Relaxed surfaces of CaCo7Si3 (P4/nmm)

Miller indices refer to the conventional cell with roughly a = 4.0 Å, c = 18.4 Å. A slab's termination, or an adsorbate's site, needn't be the most stable one. Unless it was free, the lattice is the bulk crystal's, which may come from another functional.

A (001) slab (2 Ca, 14 Co and 6 Si atoms, net moment 15.3 μB), relaxed in RPBE:
22
Lattice="3.9861 0 0 0 3.9861 0 0 0 30.7618" pbc="T T F"
Ca 2.99 2.99 7.501
Si 0.997 0.997 8.56
Co 2.99 0.997 9.826
Co 0.997 2.99 9.826
Si 2.99 2.99 11.13
Co 0.997 0.997 11.209
Co 2.99 0.997 12.589
Co 0.997 2.99 12.589
Si 0.997 0.997 13.98
Co 2.99 2.99 13.977
Co 2.99 0.997 15.381
Co 0.997 2.99 15.381
Co 0.997 0.997 16.785
Si 2.99 2.99 16.781
Co 2.99 0.997 18.173
Co 0.997 2.99 18.173
Si 0.997 0.997 19.632
Co 2.99 2.99 19.553
Co 2.99 0.997 20.936
Co 0.997 2.99 20.936
Si 2.99 2.99 22.202
Ca 0.997 0.997 23.261

A (001) slab with H added as an adsorbate (4 Ca, 28 Co, 1 H and 12 Si atoms, net moment 30.9 μB), relaxed in RPBE with the first 36 atoms held:
45
Lattice="3.9861 3.9861 0 -3.9861 3.9861 0 0 0 30.7618" pbc="T T F"
Ca -0.997 2.99 6.251
Ca 2.99 2.99 6.251
Si 0.997 0.997 7.31
Si 0.997 4.983 7.31
Co -0.997 0.997 8.576
Co -2.99 2.99 8.576
Co 0.997 2.99 8.576
Co -0.997 4.983 8.576
Si -0.997 2.99 9.88
Si 2.99 2.99 9.88
Co 0.997 0.997 9.959
Co 0.997 4.983 9.959
Co -0.997 0.997 11.339
Co -2.99 2.99 11.339
Co 0.997 2.99 11.339
Co -0.997 4.983 11.339
Si 0.997 0.997 12.73
Co -0.997 2.99 12.727
Co 2.99 2.99 12.727
Si 0.997 4.983 12.73
Co -0.997 0.997 14.131
Co -2.99 2.99 14.131
Co 0.997 2.99 14.131
Co -0.997 4.983 14.131
Co 0.997 0.997 15.535
Si -0.997 2.99 15.531
Si 2.99 2.99 15.531
Co 0.997 4.983 15.535
Co -0.997 0.997 16.923
Co -2.99 2.99 16.923
Co 0.997 2.99 16.923
Co -0.997 4.983 16.923
Co -0.997 2.99 18.303
Co 2.99 2.99 18.303
Si 0.997 0.997 18.382
Si 0.997 4.983 18.382
Co 1.009 2.989 19.711
Co -0.997 4.995 19.712
Co 2.99 4.97 19.711
Co 0.984 6.976 19.711
Si -0.997 2.989 20.837
Si 2.99 2.989 20.992
Ca -2.985 4.984 21.981
Ca 0.992 4.984 21.981
H -0.997 2.973 22.54
